Relaxed point defects in GaAs (P63mc)

Each is one defect in a periodic cell, named by the atoms that it adds and removes. Nearby atoms may have rearranged, and its site needn't be the most stable one. Unless it was free, the lattice is the bulk crystal's, which may come from another functional.

One As vacancy (As23Ga24, charge -3), loosely relaxed in r2SCAN:
47
Lattice="7.9884 0 -6.5864 -3.9942 6.9181 -6.5864 3.9942 6.9181 6.5864" pbc="T T T"
Ga 5.799 8.011 -9.826
As 1.96 8.055 -7.587
As 3.919 4.598 -7.424
As 5.907 8.026 -7.35
Ga 7.819 2.179 -6.571
Ga 1.961 5.848 -6.562
Ga 0.024 9.117 -6.553
Ga 7.903 9.189 -6.569
Ga 3.927 2.309 -6.507
Ga 5.926 5.716 -6.548
Ga 3.843 9.149 -6.527
Ga 5.926 12.64 -6.477
Ga 7.844 2.226 -4.154
As 4.267 2.224 -4.083
As -1.999 5.711 -4.121
As 1.974 5.771 -4.085
As 5.928 5.792 -4.077
As -0.111 9.189 -4.076
As 7.961 9.226 -4.115
As 3.954 9.296 -4.059
As 6.06 12.985 -4.057
Ga 2.145 1.202 -3.323
Ga 3.958 4.523 -3.325
Ga -0.019 4.576 -3.3
Ga 9.955 7.997 -3.339
Ga 1.937 8.098 -3.26
Ga 5.946 8.09 -3.283
Ga -0.028 11.508 -3.286
Ga 4.114 11.643 -3.316
Ga 7.908 11.565 -3.335
Ga 7.836 4.477 -3.23
As 9.847 7.988 -0.908
As 1.945 1.155 -0.844
As -0.08 4.531 -0.833
As 3.943 4.537 -0.818
As 7.932 4.572 -0.76
As 1.931 8.024 -0.789
As 5.942 8.043 -0.814
As -0.061 11.509 -0.818
As 3.978 11.528 -0.827
Ga 1.926 5.67 0.006
Ga 5.926 5.72 0.034
Ga 3.947 9.205 0.008
Ga 1.958 12.673 -0.013
As 1.906 5.668 2.473
As 5.992 5.775 2.501
As 4.024 9.167 2.473

One As vacancy (As23Ga24, charge +1), loosely relaxed in r2SCAN:
47
Lattice="7.9884 0 -6.5864 -3.9942 6.9181 -6.5864 3.9942 6.9181 6.5864" pbc="T T T"
Ga 5.885 8.077 -9.995
As 2.02 8.063 -7.526
As 5.943 8.089 -7.501
As 3.973 4.576 -7.427
Ga 5.971 5.756 -6.67
Ga 1.986 5.752 -6.626
Ga 3.961 9.179 -6.583
Ga 7.954 9.21 -6.616
Ga 5.983 12.651 -6.608
Ga 7.948 2.172 -6.224
As 5.944 5.817 -4.192
As -0.043 9.245 -4.18
As 6.038 12.682 -4.159
As 4.074 2.288 -4.113
As -1.984 5.731 -4.106
As 1.99 5.774 -4.136
As 7.994 9.191 -4.137
As 3.963 9.283 -4.129
Ga 6.226 1.199 -3.474
Ga 3.992 4.61 -3.313
Ga 1.96 8.076 -3.303
Ga 5.969 8.12 -3.29
Ga 0.045 11.508 -3.274
Ga 8.001 11.49 -3.307
Ga 4.006 11.588 -3.286
Ga 2.012 1.147 -3.237
Ga 0.042 4.577 -3.221
Ga 7.993 5.042 -3.189
As 3.965 4.617 -0.854
As 1.962 1.137 -0.754
As 7.956 4.598 -0.819
As 1.957 8.059 -0.847
As 5.962 8.066 -0.835
As 9.981 8.06 -0.774
As 0.001 11.515 -0.829
As 3.987 11.51 -0.838
As -0.014 4.494 -0.705
Ga 4.002 2.299 -0.066
Ga 1.958 5.753 -0.025
Ga 5.939 5.765 -0.013
Ga 3.962 9.2 -0.014
Ga 7.955 9.196 0.017
Ga 2.005 12.644 0.013
As 2.085 5.79 2.445
As 5.997 5.777 2.454
As 4.04 9.223 2.452
Ga 2.049 8.103 3.323

One As vacancy (As23Ga24, charge -1), relaxed in r2SCAN:
47
Lattice="7.9884 0 -6.5864 -3.9942 6.9181 -6.5864 3.9942 6.9181 6.5864" pbc="T T T"
Ga 5.698 8.187 -10.352
As 5.915 8.096 -7.64
As 3.975 4.59 -7.451
As 2.069 8.097 -7.429
Ga 5.967 5.783 -6.67
Ga 7.915 9.189 -6.655
Ga 4.035 2.295 -6.577
Ga 1.992 5.764 -6.614
Ga 4.029 9.216 -6.513
Ga 5.975 12.688 -6.543
Ga 8.197 2.082 -6.169
As 5.971 5.813 -4.183
As -0.037 9.254 -4.168
As 4.051 2.376 -4.12
As -1.985 5.739 -4.121
As 1.931 5.807 -4.125
As 7.977 9.226 -4.146
As 4.007 9.304 -4.066
As 6.059 12.976 -4.085
Ga 3.958 4.705 -3.351
Ga 2.062 1.154 -3.309
Ga 6.343 1.73 -3.298
Ga 7.684 4.192 -3.273
Ga 9.971 7.984 -3.264
Ga 1.962 8.111 -3.28
Ga 6.001 8.081 -3.272
Ga 7.944 11.568 -3.349
Ga 4.062 11.653 -3.302
Ga 0.001 4.543 -3.216
As 2.082 1.086 -0.855
As 3.966 4.632 -0.862
As 7.973 4.595 -0.798
As 1.97 8.041 -0.813
As 6.025 8.041 -0.812
As -0.017 11.522 -0.825
As 4.018 11.49 -0.845
As -0.01 4.459 -0.7
As 10.083 8.085 -0.743
Ga 4.047 2.311 -0.05
Ga 1.945 5.723 0.042
Ga 5.97 5.726 0.007
Ga 4.005 9.179 -0.017
Ga 2.027 12.606 -0.002
As 1.836 5.607 2.519
As 5.98 5.772 2.469
As 4.016 9.163 2.456
Ga 3.947 4.623 3.29

One As vacancy (As23Ga24, charge -2, atomic moments summing to 0.6 μB), loosely relaxed in r2SCAN:
47
Lattice="7.9884 0 -6.5864 -3.9942 6.9181 -6.5864 3.9942 6.9181 6.5864" pbc="T T T"
Ga 5.759 8.021 -9.909
As 2.005 8.081 -7.598
As 3.938 4.59 -7.419
As 5.915 8.054 -7.403
Ga 5.934 5.738 -6.576
Ga 1.97 5.832 -6.595
Ga 0.032 9.159 -6.591
Ga 7.92 9.199 -6.586
Ga 7.866 2.154 -6.502
Ga 3.952 2.298 -6.52
Ga 3.891 9.185 -6.518
Ga 5.945 12.65 -6.491
As 4.298 2.247 -4.081
As -1.996 5.701 -4.116
As 1.97 5.778 -4.1
As 5.949 5.821 -4.104
As -0.117 9.196 -4.101
As 7.965 9.223 -4.121
As 3.954 9.31 -4.056
As 6.076 13.01 -4.059
Ga 7.424 2.041 -3.963
Ga 2.147 1.185 -3.314
Ga -0.008 4.558 -3.278
Ga 3.986 4.569 -3.338
Ga 1.929 8.096 -3.253
Ga 5.954 8.102 -3.275
Ga 7.915 11.557 -3.332
Ga 4.094 11.667 -3.31
Ga 7.797 4.413 -3.242
As 9.88 7.999 -0.892
As 1.962 1.14 -0.821
As -0.067 4.515 -0.784
As 3.947 4.577 -0.833
As 7.949 4.587 -0.766
As 1.937 8.025 -0.787
As 5.955 8.048 -0.808
As -0.048 11.512 -0.818
As 3.984 11.523 -0.829
Ga 1.932 5.682 0.021
Ga 5.94 5.728 0.019
Ga 3.958 9.202 -0.003
Ga 1.975 12.652 -0.007
As 1.882 5.642 2.487
As 5.98 5.773 2.486
As 4.044 9.163 2.463
Ga 1.981 7.987 3.243
Ga 3.955 4.594 3.298

One Ga vacancy (As24Ga23, charge -3), loosely relaxed in r2SCAN:
47
Lattice="7.9884 0 -6.5864 -3.9942 6.9181 -6.5864 3.9942 6.9181 6.5864" pbc="T T T"
Ga 4.027 4.643 -9.896
Ga 5.925 8.14 -9.87
As 3.995 4.584 -7.42
As 1.963 8.053 -7.412
As 5.963 8.051 -7.396
Ga 1.992 5.735 -6.597
Ga 6.067 5.698 -6.633
Ga -2.012 5.867 -6.628
Ga 3.959 9.2 -6.57
Ga 7.956 9.233 -6.597
As 8.024 2.32 -4.333
As 4.025 2.304 -4.138
As -1.964 5.806 -4.132
As 2.018 5.777 -4.124
As 6.04 5.761 -4.135
As -0.003 9.23 -4.134
As 4.015 9.237 -4.105
As 8.025 9.238 -4.125
As 6.015 12.721 -4.14
Ga 6.109 1.226 -3.31
Ga 8.029 4.517 -3.289
Ga 4.036 4.617 -3.302
Ga 2.002 8.092 -3.293
Ga 6.031 8.066 -3.298
Ga 4.032 11.562 -3.299
Ga 2.045 1.179 -3.192
Ga 0.012 4.648 -3.206
Ga 10.017 8.066 -3.205
As 1.746 1.27 -0.756
As -0.028 4.352 -0.774
As 3.954 4.589 -0.827
As 7.969 4.595 -0.815
As 1.96 8.052 -0.828
As 5.971 8.06 -0.833
As 10.175 8.177 -0.764
As -0.022 11.549 -0.829
As 3.965 11.521 -0.831
Ga 9.941 5.857 -0.053
Ga 8.052 9.133 -0.054
Ga 3.872 2.222 -0.049
Ga 1.866 5.696 -0.045
Ga 5.955 5.74 -0.009
Ga 3.962 9.204 0.017
As 1.996 5.776 2.45
As 6.013 5.796 2.464
As 4.021 9.243 2.465
Ga 4.011 4.628 3.28

One Ga vacancy (As24Ga23, charge -2, atomic moments summing to 0.6 μB), relaxed in r2SCAN:
47
Lattice="7.9884 0 -6.5864 -3.9942 6.9181 -6.5864 3.9942 6.9181 6.5864" pbc="T T T"
Ga 4.033 4.647 -9.892
Ga 2.124 8.147 -9.862
Ga 5.9 8.132 -9.867
As 4.003 4.623 -7.415
As 1.944 8.08 -7.392
As 5.968 8.063 -7.396
Ga 4.047 2.294 -6.594
Ga 6.081 5.724 -6.633
Ga 1.99 5.756 -6.588
Ga -1.993 5.861 -6.635
Ga 3.971 9.225 -6.571
Ga 7.975 9.223 -6.596
As 8.005 2.309 -4.346
As 4.038 2.302 -4.119
As 6.045 5.748 -4.136
As -1.971 5.812 -4.146
As 2.009 5.765 -4.121
As -0.025 9.218 -4.128
As 4.015 9.236 -4.106
As 8.019 9.241 -4.122
As 6.022 12.732 -4.124
Ga 8.015 4.494 -3.29
Ga 4.034 4.618 -3.299
Ga 1.995 8.082 -3.3
Ga 6.029 8.053 -3.302
Ga 4.03 11.561 -3.3
Ga 2.042 1.165 -3.201
Ga -0.006 4.66 -3.201
As 1.737 1.248 -0.78
As -0.045 4.35 -0.781
As 3.949 4.593 -0.827
As 7.976 4.623 -0.819
As 1.981 8.038 -0.833
As 5.998 8.053 -0.835
As 10.085 8.12 -0.829
As 0.005 11.531 -0.834
As 3.978 11.523 -0.835
Ga 3.858 2.246 -0.028
Ga 1.869 5.693 -0.04
Ga 5.964 5.742 0.006
Ga 9.997 5.81 -0.015
Ga 3.988 9.209 0.011
As 1.983 5.756 2.45
As 6.003 5.788 2.466
As 4.036 9.256 2.461
Ga 4.002 4.612 3.278
Ga 2.044 8.067 3.307

One interstitial As atom (As25Ga24, charge +1), loosely relaxed in r2SCAN:
49
Lattice="7.9884 0 -6.5864 -3.9942 6.9181 -6.5864 3.9942 6.9181 6.5864" pbc="T T T"
Ga 4.032 4.569 -9.83
Ga 1.909 7.947 -9.817
As 5.943 8.086 -7.477
As 3.981 4.553 -7.373
As 1.996 7.985 -7.389
Ga 7.631 2.407 -6.87
Ga 5.925 5.799 -6.582
Ga 3.955 9.203 -6.607
Ga 7.954 9.166 -6.606
Ga 5.959 12.585 -6.56
Ga 1.986 5.695 -6.547
Ga 0.073 9.187 -6.52
As 7.067 2.762 -4.433
As -1.978 5.694 -4.121
As 2.065 5.743 -4.101
As 5.928 5.929 -4.115
As 0.299 9.188 -4.052
As 8.001 9.214 -4.143
As 4.074 9.29 -4.144
As 6.024 12.626 -4.103
As 3.919 2.264 -4.024
Ga 0.04 4.636 -3.329
Ga 4.05 4.597 -3.255
Ga 7.9 4.805 -3.256
Ga -1.693 7.944 -3.308
Ga 9.944 8.021 -3.324
Ga 0.071 11.494 -3.254
Ga 1.912 1.201 -3.202
Ga 2.232 8.015 -3.232
Ga 6.003 8.184 -3.248
Ga 4.008 11.55 -3.248
As -0.061 4.716 -0.899
As 9.783 7.94 -0.878
As 3.991 4.568 -0.786
As 7.916 4.597 -0.808
As 1.989 8.013 -0.789
As 5.913 8.072 -0.797
As -0.029 11.477 -0.812
As 3.961 11.506 -0.788
As 1.919 1.149 -0.629
Ga 1.984 5.691 0.024
Ga 1.944 12.613 0.043
Ga 5.941 5.78 0.059
Ga 3.931 9.197 0.058
Ga 7.882 9.179 0.089
As 1.42 2.591 1.646
As 2.031 5.698 2.47
As 6.009 5.814 2.544
As 3.941 9.224 2.524

One interstitial As atom (As25Ga24, charge +3), loosely relaxed in r2SCAN:
49
Lattice="7.9884 0 -6.5864 -3.9942 6.9181 -6.5864 3.9942 6.9181 6.5864" pbc="T T T"
As 3.954 6.897 -12.06
Ga 4.034 4.547 -9.806
As 3.994 4.58 -7.38
As 1.961 8.036 -7.389
As 5.981 8.09 -7.402
Ga 2.012 5.745 -6.588
Ga 5.936 5.795 -6.586
Ga 3.96 9.157 -6.588
Ga -0.009 9.24 -6.55
Ga 7.991 9.179 -6.54
As 4.005 2.341 -4.091
As 8.025 2.319 -4.145
As -2.004 5.814 -4.124
As 2.024 5.81 -4.143
As 5.975 5.807 -4.141
As 4.048 9.207 -4.144
As 8.034 9.206 -4.094
As 0.08 9.262 -4.098
As 6.043 12.7 -4.124
Ga 2.031 1.172 -3.281
Ga 0.119 4.594 -3.313
Ga 4.004 4.643 -3.282
Ga 7.968 4.729 -3.312
Ga 2.05 8.09 -3.271
Ga 6.041 8.091 -3.268
Ga 3.898 11.463 -3.303
Ga 5.971 1.214 -3.23
Ga -1.895 8.146 -3.248
As 7.823 4.516 -0.881
As -0.04 4.74 -0.877
As 4.083 11.444 -0.865
As 1.979 1.152 -0.793
As 3.932 4.602 -0.833
As 6.001 8.038 -0.823
As 9.963 8.037 -0.792
As 1.997 8.076 -0.823
As -0.029 11.501 -0.798
Ga -0.026 2.479 -0.091
Ga 9.786 5.626 -0.105
Ga 2.13 12.581 -0.083
Ga 1.986 5.784 -0.001
Ga 5.901 5.752 0.003
Ga 4.007 9.153 0.007
Ga 7.954 9.197 0.054
As 2.017 5.76 2.466
As 5.997 5.802 2.459
As 4.031 9.229 2.469
Ga 4.02 4.641 3.3
Ga 2.05 8.064 3.292

One interstitial As atom (As25Ga24, charge -1), loosely relaxed in r2SCAN:
49
Lattice="7.9884 0 -6.5864 -3.9942 6.9181 -6.5864 3.9942 6.9181 6.5864" pbc="T T T"
As 4.693 6.257 -11.038
Ga 2.049 8.032 -9.861
As 3.907 4.566 -7.381
As 1.947 8.017 -7.39
As 5.931 8.031 -7.415
Ga 5.921 5.728 -6.604
Ga -0.031 9.206 -6.559
Ga 3.931 9.208 -6.602
Ga 7.919 9.207 -6.605
Ga 7.948 2.275 -6.495
Ga 1.903 5.717 -6.52
Ga 5.906 12.633 -6.539
As -0.782 6.292 -4.415
As 4.055 2.335 -4.09
As 2.162 5.742 -4.068
As 6.022 5.83 -4.141
As 7.975 9.196 -4.125
As 3.98 9.255 -4.136
As 0.064 9.392 -4.122
As 5.76 12.628 -4.079
As 8.002 2.413 -4.043
Ga 2.036 1.238 -3.281
Ga 4.131 4.619 -3.259
Ga 7.962 4.702 -3.286
Ga 2.006 8.085 -3.311
Ga 5.972 8.11 -3.282
Ga -1.909 8.151 -3.256
Ga 0.159 4.532 -3.193
Ga 9.994 8.098 -3.245
Ga 7.75 11.411 -3.229
Ga 3.81 11.515 -3.243
As -0.123 11.494 -0.894
As 1.951 1.185 -0.839
As -0.052 4.572 -0.773
As 3.954 4.605 -0.811
As 7.905 4.612 -0.832
As 9.946 8.045 -0.774
As 1.935 8.057 -0.842
As 5.932 8.068 -0.812
As 3.87 11.508 -0.794
Ga 1.936 5.757 -0.001
Ga 5.923 5.76 0.032
Ga 3.918 9.205 0.011
Ga 7.937 9.194 0.043
Ga 1.833 12.697 -0.027
As 1.954 5.828 2.461
As 5.925 5.864 2.487
As 4.004 9.214 2.474
Ga 3.953 4.727 3.26

One interstitial As atom (As25Ga24, charge -3), relaxed in r2SCAN:
49
Lattice="7.9884 0 -6.5864 -3.9942 6.9181 -6.5864 3.9942 6.9181 6.5864" pbc="T T T"
As 3.823 6.839 -11.59
Ga 3.871 4.83 -10.048
Ga 2.151 7.917 -10.049
As 3.979 4.642 -7.528
As 2.034 8.019 -7.531
As 5.98 8.06 -7.471
Ga 1.96 5.706 -6.672
Ga 6.015 5.743 -6.664
Ga 0.055 9.186 -6.663
Ga 3.967 9.238 -6.662
Ga 8.013 2.2 -6.432
Ga -2.123 5.792 -6.412
Ga 5.985 12.703 -6.33
As 4.114 2.275 -4.189
As 2.181 5.702 -4.197
As 6.077 5.854 -4.174
As 3.905 9.148 -4.172
As 0.005 9.212 -4.187
As 7.993 9.356 -4.178
As 8.087 2.675 -3.991
As -1.675 5.655 -3.978
As 5.459 12.412 -3.904
Ga -2.027 8.043 -3.391
Ga 2.114 1.117 -3.307
Ga 4.167 4.589 -3.339
Ga 1.975 7.983 -3.348
Ga 6 8.161 -3.348
Ga 0.3 4.576 -3.238
Ga 8.107 4.915 -3.248
Ga 3.601 11.291 -3.121
As 2.044 1.134 -0.854
As 4.014 4.606 -0.867
As 1.977 8.031 -0.866
As 5.97 8.075 -0.858
As 9.959 8.09 -0.866
As -0.069 11.498 -0.859
As 0.054 4.534 -0.794
As 8.02 4.687 -0.808
As 3.846 11.478 -0.718
Ga -0.023 9.203 -0.053
Ga 7.983 9.266 -0.079
Ga 5.993 5.747 0.004
Ga 1.988 5.751 0.009
Ga 3.97 9.186 0.027
As 5.87 5.732 2.465
As 2.059 5.986 2.451
As 4.119 9.235 2.48
Ga 3.907 4.608 3.279
Ga 2.039 8.28 3.297

One interstitial As atom (As25Ga24, charge +2, atomic moments summing to 0.6 μB), relaxed in r2SCAN:
49
Lattice="7.9884 0 -6.5864 -3.9942 6.9181 -6.5864 3.9942 6.9181 6.5864" pbc="T T T"
As 3.948 6.858 -12.067
Ga 4.044 4.556 -9.809
As 3.994 4.551 -7.374
As 1.98 8.038 -7.398
As 5.956 8.069 -7.408
Ga 5.888 12.51 -6.696
Ga 7.962 2.47 -6.593
Ga 2.016 5.744 -6.593
Ga 5.93 5.781 -6.573
Ga 7.986 9.124 -6.571
Ga -0.015 9.191 -6.572
Ga 3.959 9.189 -6.582
As 4 2.334 -4.074
As 8.015 2.443 -4.093
As -1.997 5.816 -4.125
As 2.038 5.814 -4.142
As 5.985 5.827 -4.125
As 0.059 9.23 -4.134
As 4.042 9.236 -4.136
As 8.037 9.212 -4.11
As 6.049 12.714 -4.098
Ga 2.004 1.179 -3.276
Ga 0.112 4.624 -3.308
Ga 4.02 4.647 -3.276
Ga 7.984 4.744 -3.273
Ga 2.049 8.1 -3.282
Ga 6.037 8.107 -3.27
Ga -1.947 8.166 -3.266
Ga 3.918 11.501 -3.308
Ga 6.012 1.246 -3.244
As -0.04 4.723 -0.866
As -0.023 11.391 -0.895
As 4.063 11.474 -0.864
As 1.949 1.133 -0.793
As 3.947 4.578 -0.823
As 7.852 4.562 -0.84
As 2.007 8.047 -0.832
As 5.99 8.043 -0.819
As 9.983 8.029 -0.781
Ga 2.039 12.538 -0.106
Ga 1.99 5.763 0.01
Ga 5.907 5.755 0.013
Ga 3.995 9.179 -0.006
Ga 7.961 9.169 0.067
As 2.019 5.796 2.472
As 5.988 5.808 2.46
As 4.026 9.263 2.458
Ga 4.009 4.606 3.239
Ga 2.064 8.089 3.297

One interstitial As atom (As25Ga24, charge -2, atomic moments summing to 0.6 μB), loosely relaxed in r2SCAN:
49
Lattice="7.9884 0 -6.5864 -3.9942 6.9181 -6.5864 3.9942 6.9181 6.5864" pbc="T T T"
As 3.859 6.847 -11.611
Ga 3.913 4.8 -10.01
Ga 2.128 7.925 -10.015
As 3.984 4.643 -7.502
As 2.038 8.028 -7.509
As 5.987 8.071 -7.453
Ga 1.959 5.716 -6.663
Ga 0.06 9.205 -6.656
Ga 6.006 5.754 -6.647
Ga 3.976 9.233 -6.639
Ga 8.024 2.218 -6.498
Ga -2.085 5.807 -6.465
Ga 5.995 12.711 -6.393
As 4.107 2.29 -4.182
As 2.122 5.705 -4.185
As 6.045 5.85 -4.162
As 3.92 9.14 -4.16
As 0.025 9.226 -4.182
As 7.995 9.338 -4.166
As 8.077 2.598 -4.04
As -1.716 5.693 -4.01
As 5.518 12.425 -3.94
Ga -1.983 8.074 -3.358
Ga 2.112 1.134 -3.315
Ga 4.122 4.602 -3.335
Ga 1.98 7.987 -3.329
Ga 6.007 8.154 -3.324
Ga 0.239 4.546 -3.24
Ga 8.048 4.852 -3.233
Ga 3.635 11.313 -3.15
As 2.06 1.154 -0.868
As 4.01 4.617 -0.863
As 1.979 8.036 -0.853
As 9.964 8.089 -0.871
As -0.048 11.509 -0.859
As 0.035 4.553 -0.8
As 8.014 4.673 -0.798
As 5.979 8.082 -0.844
As 3.867 11.481 -0.741
Ga 7.99 9.262 -0.064
Ga 1.986 5.746 0.006
Ga 5.988 5.758 0.007
Ga -0.017 9.213 -0.04
Ga 3.971 9.188 0.025
As 5.881 5.75 2.466
As 2.021 5.919 2.456
As 4.094 9.21 2.477
Ga 3.918 4.619 3.278
Ga 2.025 8.221 3.286

One interstitial Ga atom (As24Ga25, charge +3), relaxed in r2SCAN:
49
Lattice="7.9884 0 -6.5864 -3.9942 6.9181 -6.5864 3.9942 6.9181 6.5864" pbc="T T T"
Ga 1.954 8.054 -9.829
As 3.975 4.573 -7.389
As 1.95 8.06 -7.392
As 5.929 8.061 -7.264
Ga 7.786 2.464 -6.774
Ga 2.029 5.772 -6.568
Ga -0.032 9.212 -6.565
Ga 3.912 9.237 -6.561
Ga 5.989 12.673 -6.573
Ga 5.93 5.727 -6.549
Ga 7.968 9.191 -6.541
Ga -2.999 7.491 -5.329
As 3.999 2.313 -4.113
As 7.938 2.359 -4.063
As -1.982 5.703 -4.061
As 2.101 5.826 -4.132
As 6.018 5.756 -4.107
As 0.035 9.233 -4.11
As 4.021 9.247 -4.118
As 7.989 9.231 -4.106
As 6.045 12.708 -4.123
Ga 0.214 4.604 -3.319
Ga 4.041 4.604 -3.271
Ga 8.079 4.785 -3.267
Ga 2.047 8.113 -3.27
Ga 6.006 8.075 -3.286
Ga 4.051 11.543 -3.326
Ga 7.963 11.495 -3.234
Ga -1.844 8.144 -3.041
As 1.965 1.153 -0.904
As -0.009 4.744 -0.872
As -0.06 11.463 -0.861
As 4.103 11.478 -0.866
As 3.969 4.578 -0.83
As 7.99 4.605 -0.828
As 5.947 8.024 -0.832
As 9.889 8.05 -0.85
As 1.962 8.081 -0.831
Ga 2.038 12.439 -0.198
Ga 5.967 5.724 -0.022
Ga 2.027 5.791 -0.009
Ga 3.965 9.181 -0.023
Ga 7.901 9.188 0.015
As 6.028 5.729 2.441
As 2.073 5.815 2.438
As 3.976 9.255 2.438
Ga 5.975 8.048 3.106
Ga 4.027 4.62 3.274
Ga 1.998 8.106 3.287

One interstitial Ga atom (As24Ga25, charge +1), relaxed in r2SCAN:
49
Lattice="7.9884 0 -6.5864 -3.9942 6.9181 -6.5864 3.9942 6.9181 6.5864" pbc="T T T"
Ga 3.991 6.927 -12.005
Ga 4.047 4.599 -9.854
As 4.01 4.609 -7.404
As 1.99 8.057 -7.411
As 5.987 8.086 -7.416
Ga 3.985 2.303 -6.568
Ga 2.016 5.758 -6.589
Ga 5.978 5.789 -6.587
Ga 0.014 9.237 -6.577
Ga 3.976 9.193 -6.584
Ga 7.992 9.2 -6.574
As 4.034 2.347 -4.115
As 8.039 2.39 -4.122
As -1.913 5.772 -4.112
As 2.054 5.799 -4.133
As 6.023 5.82 -4.133
As 4.039 9.228 -4.13
As 8.038 9.234 -4.119
As 0.078 9.261 -4.121
As 5.982 12.676 -4.101
Ga 2.058 1.175 -3.291
Ga 6.014 1.202 -3.272
Ga 0.109 4.62 -3.295
Ga 4.048 4.652 -3.291
Ga 8.008 4.706 -3.289
Ga -1.903 8.127 -3.28
Ga 2.059 8.09 -3.279
Ga 6.045 8.108 -3.277
Ga 3.976 11.504 -3.279
As 7.899 4.566 -0.85
As 0.005 4.705 -0.851
As 2.017 1.163 -0.825
As 3.982 4.619 -0.831
As 2.009 8.075 -0.821
As 6.001 8.061 -0.818
As 9.977 8.076 -0.826
As -0.009 11.507 -0.827
As 4.058 11.474 -0.835
Ga 0.003 2.43 -0.062
Ga 9.872 5.694 -0.054
Ga 2.088 12.618 -0.052
Ga 2.01 5.777 0.014
Ga 5.955 5.76 0.019
Ga 4.005 9.19 0.022
As 2.037 5.791 2.474
As 6.018 5.786 2.476
As 4.056 9.243 2.477
Ga 4.03 4.639 3.298
Ga 2.056 8.095 3.288

As in place of one Ga atom (As49Ga47, charge +2), relaxed in r2SCAN:
96
Lattice="0 0 13.1727 11.9826 6.9181 0 0 13.8363 0" pbc="T T T"
Ga 4.034 2.362 0.038
Ga 2.065 5.77 0.041
Ga 6.01 5.772 0.02
Ga 0.001 9.204 0.021
Ga 3.996 9.225 0.014
Ga 7.953 9.271 0.04
Ga 1.967 12.628 0.042
Ga 5.977 12.688 0.021
Ga 9.924 12.683 0.037
Ga 7.991 16.14 0.018
Ga 10.012 19.543 0.036
As 0.001 2.307 2.49
As 4.019 2.321 2.478
As 2.022 5.779 2.482
As 5.994 5.769 2.472
As 0.003 9.23 2.473
As 3.999 9.228 2.468
As 7.97 9.238 2.48
As 2.001 12.663 2.482
As 5.996 12.687 2.473
As 9.97 12.696 2.477
As 7.994 16.145 2.473
As 9.986 19.581 2.476
Ga 4.004 4.619 3.321
Ga 7.971 4.605 3.308
Ga 0 4.679 3.277
Ga 9.923 8.038 3.278
Ga 1.997 8.092 3.307
Ga 5.973 8.066 3.309
Ga 4.008 11.522 3.309
Ga 7.978 11.538 3.321
Ga 2.054 14.959 3.275
Ga 6.005 14.984 3.31
Ga 9.984 15.006 3.308
Ga 11.978 18.441 3.322
As 0 4.609 5.74
As 9.984 8.069 5.741
As 1.994 14.986 5.738
As 3.999 4.614 5.772
As 1.996 8.07 5.762
As 5.987 8.071 5.765
As 3.992 11.527 5.764
As 7.979 11.528 5.772
As 5.992 14.99 5.765
As 9.982 14.988 5.765
As 7.986 18.442 5.764
As 11.98 18.44 5.773
Ga 0.001 2.304 6.539
Ga 2.004 5.765 6.58
Ga 6.001 5.768 6.592
Ga 0 9.215 6.594
Ga 3.994 9.223 6.596
Ga 7.986 9.222 6.584
Ga 1.997 12.676 6.582
Ga 5.986 12.686 6.591
Ga 9.982 12.681 6.579
Ga 3.998 16.143 6.578
Ga 7.991 16.14 6.601
Ga 9.985 19.595 6.581
As 0.001 2.308 9.013
As 2.001 5.769 9.054
As 5.997 5.767 9.051
As 9.987 5.768 9.053
As 0.004 9.227 9.053
As 3.999 9.23 9.058
As 7.989 9.224 9.058
As 2 12.688 9.058
As 5.996 12.684 9.051
As 9.993 12.687 9.052
As 4.002 16.145 9.051
As 7.993 16.144 9.064
Ga 1.983 1.166 9.823
Ga 0.001 4.597 9.826
Ga 9.995 8.08 9.828
Ga 3.997 4.615 9.864
Ga 7.983 4.614 9.879
Ga 1.994 8.077 9.875
Ga 5.985 8.066 9.879
Ga 3.997 11.535 9.877
Ga 7.987 11.533 9.865
Ga 5.992 14.984 9.876
Ga 9.988 14.993 9.878
Ga 11.979 18.448 9.866
As 0.005 4.638 12.346
As 4.016 4.626 12.33
As 7.993 4.621 12.341
As 1.987 8.054 12.337
As 6.003 8.068 12.342
As 9.953 8.053 12.344
As 3.979 11.546 12.34
As 7.965 11.537 12.33
As 2.022 14.979 12.343
As 5.973 14.987 12.34
As 9.991 14.971 12.341
As 11.981 18.421 12.332
As 0.005 2.304 13.166
